Relaxed structures from a DFT study of an O vacancy near the interface of HfO2 on Si(001)

They can include metastable forms and reference structures, such as a clean host or a free molecule. Learned potentials proposed many of the starting structures, and made any amorphous part.

A periodic cell (H4Hf39O89Si104, charge +1, net moment 1 μB), relaxed in HSE06:
236
Lattice="10.8885 0 0 0 10.8885 0 -0.3885 -0.5417 31.6355" pbc="T T T"
O 1.336 9.364 0.187
O 1.195 4.147 0.296
Si 7.637 8.391 0.402
Si 0.166 10.491 0.419
Si 5.36 10.71 0.446
Si 2.411 3.08 0.559
Si 5.834 4.975 0.743
Si 10.877 5.191 0.666
Si 2.39 8.23 0.716
Si 7.446 3.185 0.767
Si 1.239 1.324 1.694
Si 9.327 9.488 1.706
Si 6.534 1.34 1.86
Si 9.309 4.035 1.938
Si 3.977 4.113 1.943
Si 6.696 6.802 1.907
Si 3.929 9.509 1.9
Si 1.139 6.752 1.986
Si 8.017 -0.011 3.122
Si 2.554 0.028 3.188
Si 10.73 2.613 3.154
Si 5.286 8.133 3.239
Si 10.626 8.161 3.211
Si 5.218 2.665 3.294
Si 2.591 5.452 3.284
Si 8.056 5.481 3.3
Si 9.358 1.315 4.547
Si 1.194 4.025 4.536
Si 1.159 9.533 4.524
Si 6.669 9.525 4.535
Si 3.875 1.326 4.638
Si 6.633 4.074 4.574
Si 3.916 6.817 4.631
Si 9.383 6.814 4.662
Si 5.294 -0.031 5.921
Si 10.703 -0.025 5.925
Si 8.009 2.702 5.907
Si 10.762 5.41 5.929
Si 2.522 8.182 5.922
Si 7.989 8.178 5.948
Si 2.526 2.706 5.956
Si 5.278 5.43 5.952
Si 1.164 1.342 7.292
Si 6.643 1.345 7.283
Si 3.906 4.069 7.3
Si 9.373 4.064 7.268
Si 1.208 6.785 7.302
Si 6.638 6.809 7.297
Si 3.913 9.515 7.275
Si 9.354 9.515 7.309
Si 2.554 -0.009 8.619
Si 5.276 2.705 8.643
Si 10.715 2.715 8.647
Si 8.021 5.44 8.615
Si 10.714 8.143 8.649
Si 5.259 8.155 8.645
Si 7.993 -0.012 8.662
Si 2.568 5.431 8.671
Si 3.889 1.349 9.994
Si 9.36 1.361 10.003
Si 1.196 4.059 10.02
Si 6.655 4.094 9.965
Si 3.938 6.787 10.025
Si 9.367 6.772 10.015
Si 1.209 9.512 9.978
Si 6.605 9.521 10.015
Si -0.132 0.008 11.324
Si 8.005 2.752 11.328
Si 7.953 8.112 11.339
Si 2.56 8.157 11.344
Si 5.235 0.013 11.369
Si 2.548 2.692 11.389
Si -0.138 5.43 11.384
Si 5.309 5.413 11.366
Si 9.353 9.514 12.575
Si 6.577 1.465 12.66
Si 3.943 4.052 12.719
Si 9.382 4.062 12.726
Si 1.264 6.778 12.733
Si 3.875 9.521 12.728
Si 1.19 1.337 12.778
Si 6.633 6.756 12.777
Si 7.984 0.052 13.815
Si 10.7 8.169 13.936
Si -0.153 2.734 14.132
Si 2.676 5.418 14.114
Si 8.041 5.381 14.124
Si 5.206 8.134 14.071
Si 2.537 -0.034 14.155
Si 5.267 2.764 14.175
Si 6.649 9.614 15.155
Si 9.229 1.334 15.298
Si 9.49 6.762 15.37
Si 1.123 9.421 15.415
Si 3.944 1.297 15.533
Si 1.273 4.098 15.481
Si 6.674 4.118 15.608
Si 3.969 6.788 15.607
Si 8.079 8.297 16.37
Si 10.302 10.58 16.533
Si 2.004 7.624 16.646
Si 0.345 5.872 16.718
Si 5.528 0.013 16.751
Si 7.68 2.324 16.786
Si 2.831 2.917 16.794
Si 5.837 5.955 16.954
O 6.85 7.387 17.156
O 9.139 9.445 17.153
O 6.6 1.16 17.291
O 10.563 0.387 18.006
H 8.377 2.824 17.994
H 2.188 8.063 18.047
O 4.996 9.908 17.96
O -0.046 5.433 18.221
O 2.435 2.446 18.33
O 5.719 5.817 18.583
Hf 5.939 8.018 19.159
O 7.728 8.892 19.266
Hf 9.211 10.222 19.283
Hf 1.009 1.423 19.436
O 1.677 10.331 19.498
O 3.893 7.905 19.613
Hf 3.656 10.015 19.703
O 10.565 2.836 19.761
O 8.063 0.867 19.879
O 8.539 6.123 19.855
O 4.322 1.053 19.965
Hf 10.096 4.848 19.967
O 5.953 3.007 20.056
Hf 3.925 3.152 20.303
O 10.105 8.748 20.277
O 2.488 4.567 20.521
Hf 6.826 4.934 20.503
O 5.51 9.704 20.587
O 10.494 0.382 20.739
O 8.5 3.753 20.668
Hf 6.233 0.892 20.784
O 6.516 7.155 20.821
O 2.077 1.98 21.058
O 4.816 5.055 21.095
Hf 3.312 6.609 21.172
Hf 8.419 7.841 21.194
Hf 9.209 1.983 21.384
O 0.332 5.271 21.542
Hf 0.84 9.581 21.466
O 1.505 7.643 21.577
O 2.922 10.063 21.612
O 7.676 9.821 21.828
O 7.308 1.902 22.198
O 4.04 2.86 22.29
Hf 1.635 3.813 22.314
O 4.398 7.677 22.349
O 9.138 6.343 22.42
O 6.905 4.916 22.532
O 5.226 0.419 22.629
O -0.234 2.816 22.554
Hf 3.176 0.829 22.768
O 10.187 8.722 22.817
Hf 5.723 9.077 22.761
O 3.027 5.441 22.954
Hf 0.162 6.762 23.012
O 1.076 -0.242 23.245
Hf 5.008 4.538 23.267
O 7.445 7.958 23.276
O 9.247 0.75 23.369
O 2.024 2.248 23.675
Hf 8.629 9.749 23.721
Hf 7.851 6.002 24.048
Hf 0.202 1.475 24.099
Hf 6.775 1.481 24.124
O 0.863 5.039 24.069
O 5.943 3.229 24.436
O 1.626 7.729 24.352
O 6.718 10.348 24.372
O 3.296 -0.266 24.506
O 5.751 5.997 24.53
O 9.935 6.649 24.845
O 5.004 8.6 24.765
Hf 2.614 6.004 24.976
O 3.674 4.262 25.104
O 8.559 4.412 25.237
Hf 1.652 9.569 25.296
O 0.257 2.856 25.549
O 5.145 1.303 25.615
O 8.88 9.604 25.704
O 0.727 0.398 25.79
O 8 1.509 25.763
Hf 10.527 4.799 25.79
O 7.668 7.033 25.865
Hf 4.765 10.257 25.929
Hf 5.698 7.258 26.123
Hf 4.415 2.997 26.401
O 3.673 6.848 26.493
O 1.424 5.672 26.565
Hf 9.427 7.766 26.59
O 0.357 8.71 26.743
O 3.049 9.498 26.805
Hf 7.828 3.28 26.887
O 5.968 4.172 26.915
O 6.235 9.191 27.054
Hf 8.035 -0.148 27.328
O 2.543 2.69 27.345
Hf 0.509 1.824 27.372
O 9.808 3.389 27.373
O 9.913 5.988 27.524
O 9.842 0.497 27.87
O 4.512 0.299 27.967
O 7.122 1.679 28.029
Hf 2.373 6.673 28.147
O 6.135 6.727 28.131
O 8.922 8.907 28.219
O 1.449 0.22 28.557
O 3.708 5.276 28.678
Hf -0.055 9.728 28.716
O 4.761 2.934 28.774
O 7.847 4.309 28.755
Hf 3.133 9.934 28.848
Hf 5.877 4.876 28.904
Hf 10.134 4.628 29.041
O 1.651 8.466 29.011
O 0.568 2.978 29.09
O 6.95 -0.461 29.194
Hf 2.541 3.612 29.166
O 1.24 5.365 29.193
O 4.366 8.415 29.232
Hf 6.353 8.471 29.204
Hf 5.662 1.151 29.293
O 7.483 7.368 30.511
O 10.228 10.251 30.535
O 4.434 -0.05 30.652
O 2.786 2.439 30.763
O 5.377 4.845 30.815
H 7.261 2.303 30.92
O 9.799 5.122 30.924
H 2.655 7.014 31.196
O 6.082 9.019 31.593

A periodic cell (H4Hf39O89Si104), relaxed in HSE06:
236
Lattice="10.8885 0 0 0 10.8885 0 -0.3885 -0.5417 31.6355" pbc="T T T"
O 1.254 9.279 0.187
O 1.143 4.074 0.302
Si 7.593 8.342 0.387
Si 0.134 10.457 0.411
Si 5.318 10.669 0.434
Si 2.391 3.041 0.536
Si 5.79 4.94 0.739
Si 10.855 5.149 0.671
Si 2.338 8.175 0.706
Si 7.395 3.142 0.761
Si 1.216 1.274 1.68
Si 9.281 9.442 1.68
Si 6.488 1.287 1.846
Si 9.264 3.987 1.918
Si 3.934 4.066 1.938
Si 6.654 6.756 1.905
Si 3.878 9.459 1.88
Si 1.108 6.695 1.996
Si 10.679 2.548 3.128
Si 7.958 10.809 3.104
Si 2.5 -0.038 3.178
Si 5.223 8.07 3.224
Si 10.565 8.098 3.19
Si 5.16 2.598 3.277
Si 2.539 5.381 3.287
Si 8 5.416 3.291
Si 9.3 1.246 4.521
Si 1.13 3.951 4.522
Si 1.095 9.462 4.504
Si 6.606 9.456 4.518
Si 3.818 1.256 4.624
Si 6.57 4 4.556
Si 3.857 6.747 4.621
Si 9.325 6.748 4.647
Si 2.453 2.622 5.938
Si 7.937 2.617 5.881
Si 5.2 5.338 5.933
Si 10.689 5.329 5.911
Si 2.445 8.099 5.901
Si 7.915 8.097 5.932
Si 5.224 10.776 5.906
Si 10.628 10.78 5.901
Si 9.292 3.977 7.239
Si 3.835 9.425 7.248
Si 1.087 1.254 7.264
Si 6.571 1.259 7.264
Si 3.824 3.978 7.291
Si 1.13 6.7 7.284
Si 6.556 6.712 7.264
Si 9.279 9.433 7.292
Si 2.464 -0.112 8.586
Si 7.907 -0.106 8.646
Si 5.189 2.599 8.627
Si 10.623 2.615 8.611
Si 7.923 5.337 8.582
Si 5.165 8.042 8.607
Si 10.627 8.046 8.632
Si 2.469 5.334 8.658
Si 6.562 3.993 9.943
Si 3.799 1.223 9.967
Si 9.277 1.268 9.982
Si 1.078 3.958 9.993
Si 3.841 6.689 10.005
Si 9.255 6.671 9.977
Si 1.125 9.416 9.957
Si 6.514 9.393 9.969
Si 5.125 -0.165 11.324
Si 10.658 -0.105 11.302
Si 2.438 2.574 11.328
Si 7.909 2.647 11.306
Si 5.208 5.31 11.339
Si 7.85 7.999 11.317
Si 2.458 8.05 11.332
Si 10.595 5.312 11.351
Si 6.492 1.274 12.559
Si 3.824 3.926 12.645
Si 9.257 9.392 12.556
Si 1.096 1.227 12.737
Si 9.226 3.978 12.748
Si 1.1 6.674 12.663
Si 6.525 6.65 12.763
Si 3.794 9.361 12.754
Si 7.88 -0.092 13.798
Si 10.566 8.041 13.941
Si 5.156 2.544 14.002
Si 2.487 5.294 13.982
Si 2.441 -0.154 14.12
Si 10.624 2.626 14.073
Si 5.122 7.963 14.135
Si 7.859 5.294 14.178
Si 9.145 1.227 15.245
Si 6.587 9.47 15.188
Si 1.144 3.982 15.403
Si 9.328 6.689 15.423
Si 1.025 9.319 15.38
Si 3.836 1.203 15.459
Si 6.4 3.898 15.473
Si 3.767 6.541 15.534
Si 8.033 8.277 16.544
Si 10.283 10.556 16.528
Si 0.253 5.78 16.645
Si 1.907 7.511 16.588
Si 5.48 -0.004 16.684
Si 7.593 2.28 16.671
Si 2.862 2.974 16.665
Si 4.568 4.648 16.813
O 9.142 9.461 17.216
O 6.559 1.113 17.252
O 6.939 7.6 17.536
H 8.289 2.869 17.843
O 10.647 0.434 17.949
H 2.164 7.899 17.997
O 4.985 9.985 17.974
O -0.02 5.374 18.181
O 2.526 2.553 18.255
O 4.768 4.629 18.43
Hf 6.037 8.324 19.172
Hf 9.349 10.348 19.322
Hf 1.136 1.535 19.399
O 7.83 9.119 19.477
O 1.766 10.43 19.492
O 3.987 8.048 19.611
O 10.645 2.883 19.745
Hf 3.739 10.19 19.726
O 8.183 0.985 19.936
O 8.7 6.179 19.915
O 4.427 1.236 19.957
Hf 10.239 4.899 19.991
Hf 4.109 3.418 20.053
O 6.157 3.101 20.243
O 10.202 8.835 20.323
O 2.614 4.716 20.513
O 5.592 9.893 20.626
O 10.614 0.46 20.749
Hf 7.019 4.995 20.663
O 6.624 7.154 20.654
Hf 6.347 1.075 20.839
O 8.681 3.839 20.795
O 2.127 2.069 21.045
O 4.969 5.207 21.109
Hf 3.444 6.743 21.155
Hf 8.49 7.933 21.194
Hf 9.355 2.046 21.442
Hf 0.941 9.682 21.494
O 0.468 5.358 21.56
O 1.617 7.753 21.594
O 3.017 10.2 21.631
O 7.715 9.961 21.937
O 4.047 3.061 22.226
O 7.471 1.993 22.298
Hf 1.827 3.898 22.291
O 4.557 7.807 22.321
O 9.227 6.433 22.454
O -0.072 2.9 22.566
O 7.017 4.955 22.628
O 5.329 0.615 22.675
Hf 3.294 1.01 22.721
Hf 5.803 9.244 22.82
O 10.278 8.816 22.855
O 3.127 5.597 22.961
Hf 0.261 6.843 23.009
O 1.174 -0.157 23.282
Hf 5.048 4.636 23.26
O 7.5 8.032 23.252
O 9.411 0.813 23.404
O 2.164 2.352 23.718
Hf 8.727 9.843 23.74
Hf 0.336 1.584 24.115
O 0.96 5.142 24.096
Hf 7.953 6.106 24.093
Hf 6.838 1.577 24.177
O 1.707 7.834 24.355
O 6.779 10.447 24.436
O 3.415 -0.155 24.489
O 5.9 3.28 24.457
O 5.849 6.068 24.557
O 5.079 8.677 24.782
O 10.022 6.732 24.866
Hf 2.678 6.118 24.993
O 3.73 4.384 25.098
O 8.634 4.499 25.295
Hf 1.746 9.689 25.258
O 0.345 2.957 25.574
O 5.253 1.375 25.714
O 8.924 9.69 25.736
O 0.839 0.508 25.816
O 8.079 1.603 25.8
Hf -0.268 4.896 25.81
O 7.755 7.149 25.88
Hf 4.831 10.336 25.949
Hf 5.774 7.33 26.127
Hf 4.498 3.104 26.364
O 3.754 6.947 26.509
O 1.507 5.783 26.604
Hf 9.526 7.857 26.6
O 0.422 8.838 26.724
O 3.103 9.592 26.799
Hf 7.929 3.343 26.943
O 6.06 4.22 26.945
O 6.283 9.24 27.096
O 2.637 2.763 27.345
Hf 8.104 -0.099 27.365
Hf 0.591 1.909 27.384
O 9.907 3.48 27.411
O 9.998 6.08 27.554
O 9.912 0.584 27.878
O 4.589 0.327 28.004
O 7.21 1.721 28.088
O 6.202 6.765 28.127
Hf 2.511 6.768 28.185
O 9.009 8.985 28.233
O 1.52 0.302 28.585
O 3.815 5.316 28.647
Hf 0.011 9.805 28.709
O 4.845 2.973 28.818
O 7.919 4.359 28.797
Hf 3.173 10.005 28.849
Hf 5.962 4.921 28.931
O 1.683 8.543 29.02
O 0.678 3.06 29.101
Hf 10.271 4.719 29.057
O 6.994 -0.448 29.241
Hf 2.657 3.664 29.168
O 1.362 5.441 29.235
O 4.325 8.368 29.167
Hf 6.325 8.501 29.203
Hf 5.737 1.189 29.318
O 7.438 7.335 30.493
O 10.251 10.289 30.533
O 4.422 -0.087 30.634
O 2.812 2.451 30.765
O 5.35 4.852 30.825
H 7.232 2.269 30.916
O 9.83 5.149 30.933
H 2.608 6.962 31.188
O 6.031 8.969 31.581

A periodic cell (H8Hf78O179Si208, charge +2), relaxed in HSE06:
473
Lattice="10.8885 10.8885 0 -10.8885 10.8885 0 -0.3885 -0.5417 31.6355" pbc="T T T"
O 1.337 9.363 0.187
O 1.333 20.249 0.183
O 1.189 4.146 0.301
O 1.187 15.029 0.293
Si -3.241 8.395 0.404
Si 7.635 8.389 0.405
Si 0.163 10.485 0.417
Si -5.517 10.715 0.436
Si 0.164 21.377 0.413
Si 5.36 10.711 0.451
Si 2.402 3.074 0.565
Si 2.403 13.962 0.55
Si -0.02 5.188 0.666
Si 2.389 8.226 0.711
Si -5.06 15.858 0.74
Si 5.834 15.86 0.744
Si -0.02 16.075 0.654
Si 2.391 19.116 0.704
Si -3.448 14.073 0.762
Si 7.442 14.072 0.765
Si 1.234 1.317 1.691
Si -1.558 9.487 1.71
Si 9.327 9.488 1.7
Si 1.235 12.207 1.685
Si -1.584 4.031 1.938
Si 3.972 4.106 1.941
Si -4.19 6.802 1.9
Si 6.692 6.797 1.904
Si -6.956 9.508 1.882
Si 3.926 9.504 1.896
Si -4.355 12.228 1.857
Si 6.532 12.227 1.86
Si -1.584 14.921 1.932
Si 3.971 14.994 1.932
Si 1.135 6.75 1.979
Si 1.137 17.637 1.97
Si -2.873 10.877 3.122
Si 8.016 10.875 3.121
Si -0.16 13.498 3.149
Si -0.159 2.609 3.155
Si -5.603 8.132 3.231
Si 5.284 8.127 3.239
Si -0.261 8.158 3.212
Si -8.333 10.911 3.182
Si 2.549 10.912 3.184
Si -0.26 19.047 3.204
Si 2.587 5.449 3.281
Si -2.836 5.48 3.299
Si -5.671 13.551 3.293
Si 5.215 13.554 3.291
Si 2.588 16.337 3.274
Si -2.837 16.365 3.299
Si 1.193 4.022 4.532
Si -4.222 9.521 4.528
Si 1.156 9.53 4.52
Si 6.667 9.521 4.528
Si -1.531 12.2 4.543
Si 9.357 12.2 4.544
Si 1.193 14.91 4.524
Si 1.16 20.418 4.515
Si 3.911 6.812 4.629
Si -7.014 12.21 4.633
Si 3.871 12.212 4.63
Si -4.259 14.957 4.572
Si 6.63 14.963 4.57
Si 3.915 17.703 4.62
Si -1.508 6.811 4.66
Si -1.506 17.699 4.654
Si -0.129 5.405 5.927
Si 5.271 5.42 5.949
Si -2.904 8.176 5.946
Si 2.517 8.178 5.92
Si 7.986 8.176 5.942
Si -5.595 10.851 5.918
Si -0.189 10.857 5.923
Si 5.291 10.853 5.914
Si 10.704 10.858 5.92
Si -2.882 13.584 5.904
Si 2.52 13.592 5.949
Si 8.006 13.589 5.902
Si -0.127 16.292 5.921
Si 5.275 16.318 5.947
Si 2.522 19.066 5.915
Si 2.524 2.703 5.954
Si 1.163 1.339 7.285
Si -1.521 4.061 7.262
Si 3.901 4.063 7.305
Si -4.254 6.807 7.292
Si 1.201 6.783 7.298
Si 6.633 6.802 7.28
Si -6.975 9.507 7.268
Si -1.54 9.511 7.307
Si 3.909 9.511 7.265
Si 9.353 9.512 7.301
Si -4.245 12.225 7.279
Si 1.16 12.227 7.282
Si 6.639 12.231 7.272
Si -1.517 14.946 7.256
Si 3.902 14.955 7.29
Si 1.208 17.667 7.29
Si -0.178 2.711 8.64
Si -2.872 5.438 8.612
Si 5.254 8.146 8.629
Si -5.631 8.151 8.647
Si -8.335 10.873 8.61
Si 2.548 10.875 8.61
Si -5.61 13.583 8.644
Si -0.179 13.597 8.64
Si 5.271 13.591 8.633
Si -2.87 16.325 8.597
Si -0.174 19.024 8.639
Si 2.558 5.431 8.674
Si -0.182 8.138 8.651
Si -2.899 10.871 8.666
Si 7.989 10.875 8.653
Si 2.564 16.314 8.666
Si -1.535 1.362 9.992
Si -4.243 4.093 9.956
Si 1.179 4.06 10.02
Si -6.95 6.776 10.02
Si -1.532 6.771 10.017
Si 3.931 6.792 10.018
Si -9.676 9.504 9.964
Si -4.285 9.513 10.021
Si 1.202 9.513 9.97
Si 6.6 9.508 9.992
Si -6.996 12.219 9.991
Si -1.53 12.244 10.001
Si 3.883 12.235 9.978
Si 1.189 14.94 10.007
Si -4.226 14.979 9.952
Si -1.528 17.654 9.996
Si -0.143 -0.008 11.302
Si -2.892 2.752 11.319
Si 5.314 5.416 11.345
Si -8.329 8.147 11.334
Si 7.953 8.108 11.32
Si 2.555 8.166 11.342
Si -0.136 10.889 11.328
Si 5.228 10.884 11.338
Si -2.873 13.648 11.326
Si 2.546 2.686 11.368
Si -5.586 5.402 11.372
Si -0.16 5.425 11.398
Si -2.944 8.102 11.355
Si -5.657 10.886 11.385
Si 2.541 13.574 11.376
Si -0.151 16.311 11.368
Si -1.539 9.507 12.58
Si 9.351 9.501 12.564
Si 6.575 12.319 12.615
Si -4.304 12.36 12.646
Si 1.186 1.326 12.741
Si 3.948 4.048 12.681
Si -1.559 4.08 12.747
Si 1.25 6.79 12.721
Si -6.994 9.467 12.744
Si 3.865 9.539 12.724
Si -1.496 14.948 12.738
Si 3.933 14.922 12.708
Si 1.25 17.657 12.701
Si -4.265 6.738 12.795
Si 6.634 6.755 12.759
Si 1.189 12.224 12.773
Si -2.907 10.949 13.807
Si 7.986 10.934 13.797
Si -0.2 8.161 13.949
Si -0.188 19.048 13.918
Si 5.21 8.146 14.04
Si -0.185 2.705 14.083
Si 2.699 5.432 14.068
Si -5.674 8.086 14.135
Si -8.371 10.821 14.109
Si -0.129 13.625 14.149
Si 5.263 13.585 14.119
Si -2.852 16.275 14.12
Si 2.643 16.301 14.081
Si -2.899 5.375 14.197
Si 2.537 10.873 14.172
Si -5.601 13.691 14.152
Si -4.214 9.599 15.143
Si 6.646 9.615 15.136
Si -1.657 1.316 15.295
Si -1.662 12.239 15.287
Si 1.211 4.155 15.382
Si -1.428 6.78 15.394
Si -9.77 9.411 15.406
Si 1.115 9.437 15.412
Si -6.871 12.117 15.434
Si -1.397 17.648 15.354
Si 3.95 12.201 15.547
Si 1.3 14.989 15.499
Si -4.304 4.023 15.586
Si -6.969 6.716 15.621
Si 3.967 6.813 15.572
Si -4.211 15.034 15.63
Si 8.089 8.308 16.342
Si -2.785 8.352 16.433
Si 2.502 2.583 16.516
Si -0.573 10.622 16.539
Si 10.305 10.567 16.535
Si 2.007 7.636 16.627
Si 1.982 18.502 16.637
Si 0.329 5.895 16.712
Si 0.328 16.752 16.715
Si -5.313 10.878 16.758
Si 5.524 10.881 16.751
Si -3.196 13.231 16.791
Si 7.664 13.179 16.767
Si 2.895 13.855 16.88
Si 5.827 6.023 16.956
O 6.865 7.415 17.13
O 9.138 9.442 17.14
Si 5.135 16.082 17.097
O -1.714 9.497 17.184
O 6.624 11.992 17.308
O -4.28 12.062 17.263
O -3.895 7.673 17.356
O 4.02 14.901 17.553
O -0.313 0.362 18.01
O 2.251 2.245 18.048
H -2.525 2.825 17.96
H 2.231 8.027 18.036
O -5.871 9.937 17.985
O 4.983 9.888 17.958
O -0.307 11.321 18.003
H -2.486 13.718 17.992
H 2.171 18.957 18.031
O -0.002 5.403 18.207
O -0.068 16.309 18.213
O 2.315 13.21 18.26
O -5.156 5.742 18.52
O 5.633 5.972 18.576
Hf -4.915 7.941 19.069
Hf 5.919 8.079 19.156
O 7.724 8.919 19.25
Hf -1.635 10.21 19.284
Hf 9.206 10.234 19.284
Hf 1.018 1.388 19.477
O -3.186 8.999 19.45
O -9.178 10.306 19.519
O 1.645 10.309 19.526
Hf 0.967 12.305 19.458
O -6.999 7.86 19.555
O 3.873 7.948 19.662
Hf -7.194 9.983 19.714
Hf 3.633 10.044 19.724
O -4.948 14.268 19.696
O -0.279 2.836 19.779
O -0.358 13.734 19.781
O -2.352 17.055 19.828
O -2.283 6.141 19.858
O -2.792 11.752 19.88
O 8.077 11.782 19.886
O 4.317 11.967 19.931
Hf -0.759 4.846 19.96
O -6.369 11.902 20.041
Hf -0.813 15.751 19.972
O 5.972 13.88 20.066
Hf 3.925 14.063 20.231
O -0.769 8.727 20.284
O -0.773 19.649 20.264
Hf -6.764 14.048 20.407
O 2.582 4.484 20.507
Hf -4.045 4.927 20.483
O 2.475 15.462 20.482
Hf -4.064 15.907 20.499
O 5.507 9.752 20.597
O -0.38 0.381 20.743
O -2.361 3.758 20.657
O -5.44 9.527 20.663
O -2.407 14.686 20.7
O -4.34 7.067 20.756
O 6.508 7.222 20.835
O -0.416 11.264 20.77
Hf 6.235 11.83 20.775
Hf -4.527 11.391 20.885
O -8.711 12.833 21.029
O 2.075 12.883 21.05
O 4.813 15.92 21.049
Hf 3.296 17.455 21.108
O 4.853 5.099 21.226
Hf 3.347 6.632 21.226
Hf -2.472 7.814 21.18
Hf -2.458 18.757 21.185
Hf -1.663 1.987 21.392
Hf -1.725 12.904 21.374
O 0.391 5.291 21.509
Hf -10.025 9.566 21.466
Hf 0.83 9.578 21.484
O 0.333 16.147 21.536
O 1.519 7.654 21.62
O -7.936 10.031 21.624
O 2.909 10.104 21.629
O 1.511 18.517 21.555
O 7.718 9.833 21.812
O -3.338 9.895 21.917
O -3.659 12.758 22.143
O 7.332 12.801 22.209
Hf 1.66 3.812 22.274
O 4.023 13.766 22.253
Hf 1.633 14.684 22.294
O -1.746 6.307 22.427
O -6.49 7.555 22.353
O 4.387 7.729 22.388
O -6.654 13.675 22.357
O -1.736 17.253 22.396
O -0.196 2.823 22.535
O -3.996 4.908 22.517
O 5.235 11.348 22.631
O -0.254 13.689 22.557
O -3.943 15.814 22.56
O -5.643 11.174 22.712
O -0.762 8.709 22.808
Hf -5.24 8.97 22.847
Hf 5.757 9.106 22.756
Hf -7.669 11.687 22.773
Hf 3.189 11.75 22.77
O -0.672 19.62 22.813
O 3.002 16.303 22.923
O 3.042 5.403 22.973
Hf 0.157 6.756 23.02
Hf 0.173 17.647 23.001
O -9.774 10.657 23.23
Hf 4.99 15.433 23.235
O -3.458 7.942 23.253
O 7.468 7.981 23.277
O 1.026 10.611 23.281
Hf -5.813 15.403 23.337
O -1.713 11.642 23.384
O 9.298 11.654 23.361
O 2.073 2.261 23.636
Hf 8.662 9.772 23.716
O 2.001 13.126 23.671
Hf -2.295 9.738 23.754
Hf -3.043 5.978 24.047
Hf -3.02 16.919 24.038
Hf 0.254 1.481 24.082
O 0.86 5.032 24.056
Hf -4.121 12.351 24.107
Hf 0.171 12.351 24.093
Hf 6.765 12.381 24.122
O 0.857 15.926 24.063
O 6.749 10.36 24.331
O 1.637 18.62 24.339
O 1.619 7.711 24.369
O 5.903 14.116 24.417
O -5.139 5.985 24.532
O 5.759 6.025 24.538
O -4.185 10.332 24.532
O -7.585 10.599 24.517
O 3.281 10.635 24.508
O -4.761 14.153 24.507
O -0.957 6.635 24.849
O -5.928 8.56 24.788
O 5.027 8.631 24.773
O -0.946 17.554 24.834
Hf 2.618 5.978 24.974
Hf 2.611 16.886 24.958
O 3.719 4.24 25.133
O 3.657 15.145 25.086
O -2.336 4.395 25.229
O -2.311 15.331 25.226
Hf -9.218 9.558 25.306
Hf 1.636 9.568 25.29
O 0.283 2.852 25.545
O 0.248 13.736 25.54
O -5.794 12.226 25.555
O 5.144 12.19 25.623
O -1.966 9.599 25.708
O 8.891 9.608 25.701
Hf -0.361 4.786 25.783
O -10.144 11.283 25.78
O 0.707 11.28 25.796
O -2.872 12.389 25.753
O 7.989 12.395 25.759
Hf -0.36 15.683 25.78
O -3.225 7.039 25.85
Hf -6.084 10.27 25.919
Hf 4.738 10.264 25.942
O -3.219 17.933 25.874
Hf 5.7 7.277 26.128
Hf -5.198 7.227 26.15
Hf 4.405 13.892 26.386
O -7.223 6.819 26.497
O 3.667 6.851 26.486
Hf -6.495 13.864 26.467
O 1.418 16.559 26.548
O 1.426 5.642 26.561
Hf -1.462 7.75 26.595
Hf -1.457 18.655 26.584
O 0.358 8.689 26.755
O -7.812 9.478 26.804
O 3.033 9.501 26.81
Hf -3.096 14.179 26.814
O 0.371 19.591 26.752
Hf -3.066 3.271 26.89
O -4.926 4.174 26.906
O -4.951 15.078 26.937
O -4.658 9.165 27.064
O 6.239 9.212 27.059
Hf 8.032 10.735 27.327
Hf -2.859 10.753 27.3
O 2.532 13.578 27.337
Hf 0.506 1.815 27.372
O 2.525 2.692 27.369
O -1.084 3.377 27.362
Hf 0.486 12.709 27.363
O -1.113 14.262 27.352
O -0.981 5.971 27.517
O -0.976 16.873 27.514
O -1.043 0.49 27.865
O -6.371 11.211 27.937
O -1.062 11.377 27.875
O 4.499 11.187 27.977
O -3.798 12.579 27.985
O 7.12 12.562 28.028
O -4.752 6.713 28.145
Hf 2.358 6.669 28.137
O 6.13 6.742 28.136
Hf 2.345 17.543 28.135
O -1.983 8.892 28.217
O 8.926 8.908 28.215
O -9.432 11.101 28.549
O 1.432 11.103 28.561
O 3.692 5.283 28.685
Hf -0.068 9.72 28.714
O -3.047 15.204 28.731
O 3.692 16.159 28.684
Hf -0.047 20.613 28.712
O -3.049 4.298 28.755
Hf -7.739 9.923 28.825
O -6.143 13.828 28.787
O 4.759 13.821 28.772
Hf -5.026 4.862 28.907
Hf 3.118 9.934 28.855
Hf -5.008 15.778 28.903
Hf -0.769 4.615 29.04
O -9.219 8.46 29.01
O 1.646 8.461 29.017
Hf -0.8 15.5 29.021
O 0.551 2.972 29.097
O 0.542 13.861 29.079
Hf 2.52 3.622 29.185
O 1.221 5.366 29.194
O 4.368 8.431 29.242
Hf -4.497 8.478 29.198
Hf 6.352 8.481 29.212
O -3.928 10.445 29.177
O 6.953 10.433 29.204
Hf 2.516 14.496 29.156
O 1.218 16.24 29.179
O -6.478 8.449 29.256
Hf -5.223 12.046 29.282
Hf 5.656 12.038 29.293
O -3.379 7.374 30.517
O 7.481 7.367 30.514
O -0.673 10.238 30.535
O 10.23 10.252 30.53
O 4.435 10.847 30.663
O -6.434 10.86 30.65
O -5.509 4.845 30.818
O -8.111 13.327 30.77
O 2.773 13.321 30.753
O -5.517 15.734 30.815
O -1.101 5.11 30.924
H -3.634 13.194 30.914
H 7.258 13.195 30.919
O -1.105 15.994 30.913
H 2.652 7.009 31.191
H 2.653 17.901 31.182
O -4.785 9.031 31.595
O 6.082 9.019 31.599
